Relaxed structures: Cmcm CaSO4(100) on Fm-3m ZrO2(111)

1 cell of CaSO4(100) on 4 of ZrO2(111), with [010] along [1-21]; the film is strained by +3.1% and +0.7% in the plane and −0.4% along its normal. The learned potential PET-MAD placed the film on the substrate, for up to three pairs of terminations. DFT then relaxed up to 6 Å on each side of the interface, with the rest of the substrate held and the rest of the film rigid, and the same atoms of each slab alone.

The interface (12 Ca, 104 O, 12 S and 28 Zr atoms), relaxed in r2SCAN+rVV10:
156
Lattice="0 6.2226 0 -7.1852 0 0 0 0 53.76" pbc="T T F"
O -7.182 2.074 6.779
O -3.59 2.074 6.779
O -5.386 5.186 6.779
O -1.793 5.186 6.779
Zr -5.391 3.103 7.573
Zr -1.798 3.103 7.573
Zr -3.594 6.214 7.573
Zr -0.002 6.214 7.573
O -5.387 1.035 8.313
O -1.794 1.035 8.313
O -7.183 4.146 8.313
O -3.591 4.146 8.313
O -5.388 3.109 9.72
O -1.796 3.109 9.72
O -7.184 6.221 9.72
O -3.592 6.221 9.72
Zr -5.393 1.035 10.466
Zr -1.801 1.035 10.466
Zr -3.597 4.146 10.466
Zr -0.004 4.146 10.466
O -7.184 2.072 11.195
O -3.592 2.072 11.195
O -5.388 5.184 11.195
O -1.796 5.184 11.195
O -5.389 1.037 12.665
O -1.796 1.037 12.665
O -3.593 4.148 12.665
O 0 4.148 12.665
Zr -3.593 2.074 13.398
Zr 0 2.074 13.398
Zr -5.389 5.186 13.398
Zr -1.796 5.186 13.398
O -3.593 0 14.132
O 0 0 14.132
O -5.389 3.111 14.132
O -1.796 3.111 14.132
O -3.593 2.074 15.598
O 0 2.074 15.598
O -5.389 5.186 15.598
O -1.796 5.186 15.598
Zr -3.593 0 16.332
Zr 0 0 16.332
Zr -5.389 3.111 16.332
Zr -1.796 3.111 16.332
O -5.389 1.037 17.065
O -1.796 1.037 17.065
O -3.593 4.148 17.065
O 0 4.148 17.065
O -3.593 0 18.532
O 0 0 18.532
O -5.389 3.111 18.532
O -1.796 3.111 18.532
Zr -5.389 1.037 19.265
Zr -1.796 1.037 19.265
Zr -3.593 4.148 19.265
Zr 0 4.148 19.265
O -3.593 2.074 19.998
O 0 2.074 19.998
O -5.389 5.186 19.998
O -1.796 5.186 19.998
O -3.574 4.089 21.405
O -0.02 4.082 21.424
O -5.419 1.145 21.527
O -1.762 1.098 21.541
Zr -3.616 2.104 22.22
Zr -0.006 2.13 22.182
Zr -5.364 5.224 22.187
Zr -1.798 5.212 22.218
O -3.605 6.152 22.832
O -1.86 3.207 23.03
O -5.33 3.333 23.05
O -7.142 6.018 22.98
O -7.113 1.966 24.199
O -3.72 1.912 24.367
O -1.871 5.357 24.485
O -5.26 5.458 24.77
Zr -1.78 3.126 25.103
Zr -7.146 0.11 25.206
Zr -3.449 0.086 25.239
Zr -5.409 3.179 25.18
O -0.055 4.069 25.673
O -1.687 1.272 25.928
O -3.491 3.842 26.086
O -5.807 1.552 26.271
O -3.538 6.14 27.45
O -0.03 5.976 27.461
O -5.833 4.112 28.248
Ca -6.91 1.877 28.407
Ca -3.423 3.875 28.502
O -1.013 4.024 28.508
S -7.038 4.94 28.504
O -2.201 1.637 28.598
S -3.398 0.794 28.661
O -4.564 1.681 28.779
O -6.906 5.692 29.762
O -3.331 6.059 29.785
O -6.839 2.777 30.797
O -3.264 2.996 30.813
Ca -3.26 0.718 32.04
O -5.662 1.011 32.001
O -0.858 1.019 31.985
S -6.85 1.898 31.989
S -3.255 3.849 32.019
O -2.068 4.736 32.033
Ca -6.855 5.011 32.032
O -4.452 4.723 32.057
O -6.858 2.781 33.191
O -3.237 2.934 33.19
O -6.85 5.89 34.278
O -3.235 6.046 34.278
S -3.242 0.711 35.463
O -4.435 1.598 35.461
O -2.049 1.581 35.464
Ca -6.846 1.916 35.462
Ca -3.243 3.796 35.462
O -5.655 4.115 35.463
O -0.854 4.134 35.463
S -6.847 5.004 35.464
O -6.858 5.892 36.647
O -3.237 6.045 36.647
O -6.85 2.779 37.735
O -3.235 2.935 37.735
Ca -3.243 0.685 38.919
O -5.655 1.004 38.92
O -0.854 1.023 38.92
S -6.847 1.893 38.921
S -3.242 3.822 38.919
O -4.435 4.709 38.918
O -2.049 4.692 38.921
Ca -6.846 5.027 38.919
O -6.858 2.781 40.104
O -3.237 2.934 40.103
O -6.85 5.89 41.192
O -3.235 6.046 41.192
S -3.246 0.715 42.375
O -4.439 1.59 42.367
O -2.056 1.595 42.385
Ca -6.842 1.907 42.384
Ca -3.251 3.806 42.384
O -5.652 4.121 42.37
O -0.849 4.122 42.383
S -6.843 4.998 42.375
O -6.836 5.877 43.57
O -3.254 6.06 43.571
O -6.836 2.633 44.634
O -3.252 3.08 44.632
Ca -3.25 0.749 45.77
Ca -6.841 4.957 45.767
S -6.841 1.885 45.928
S -3.249 3.827 45.927
O -5.662 0.971 45.998
O -0.837 0.973 45.989
O -4.428 4.74 45.995
O -2.068 4.738 45.992
O -3.249 2.822 46.987
O -6.845 2.889 46.988

The strained slab of Cmcm CaSO4(100) alone (12 Ca, 48 O and 12 S atoms), relaxed in r2SCAN+rVV10:
72
Lattice="0 6.2226 0 -7.1852 0 0 0 0 33.6" pbc="T T F"
O -3.249 5.943 7.004
O -6.844 5.996 7.004
O -4.431 1.634 8.001
O -2.069 1.633 8.005
O -5.662 4.083 8
O -0.838 4.085 8.006
S -3.251 0.722 8.067
S -6.842 4.995 8.067
Ca -6.843 1.847 8.217
Ca -3.25 3.87 8.216
O -6.837 5.747 9.361
O -3.254 6.192 9.361
O -6.839 2.763 10.419
O -3.253 2.954 10.419
Ca -3.249 0.703 11.606
O -5.652 1.01 11.624
O -0.848 1.005 11.61
S -6.845 1.886 11.618
S -3.246 3.832 11.617
O -4.439 4.708 11.625
O -2.057 4.712 11.608
Ca -6.842 5.014 11.606
O -6.855 2.782 12.799
O -3.234 2.936 12.798
O -6.848 5.892 13.887
O -3.232 6.048 13.887
S -3.24 0.713 15.071
O -4.432 1.6 15.069
O -2.046 1.583 15.073
Ca -6.843 1.918 15.07
Ca -3.24 3.798 15.071
O -5.653 4.117 15.072
O -0.852 4.136 15.072
S -6.844 5.006 15.072
O -6.855 5.894 16.256
O -3.234 6.047 16.255
O -6.848 2.78 17.344
O -3.232 2.937 17.344
Ca -3.24 0.686 18.528
O -5.653 1.006 18.529
O -0.852 1.024 18.529
S -6.844 1.895 18.529
S -3.24 3.824 18.528
O -4.432 4.711 18.526
O -2.046 4.694 18.53
Ca -6.843 5.029 18.527
O -6.855 2.782 19.713
O -3.234 2.936 19.712
O -6.848 5.892 20.801
O -3.232 6.048 20.8
S -3.243 0.716 21.984
O -4.436 1.592 21.975
O -2.054 1.597 21.994
Ca -6.839 1.908 21.993
Ca -3.248 3.808 21.993
O -5.649 4.123 21.979
O -0.846 4.123 21.991
S -6.84 5 21.984
O -6.833 5.879 23.179
O -3.251 6.061 23.179
O -6.833 2.635 24.243
O -3.249 3.082 24.241
Ca -3.247 0.751 25.379
Ca -6.838 4.959 25.375
S -6.839 1.886 25.537
S -3.247 3.828 25.536
O -5.66 0.973 25.606
O -0.834 0.975 25.598
O -4.425 4.742 25.604
O -2.066 4.74 25.601
O -3.246 2.824 26.595
O -6.842 2.891 26.597
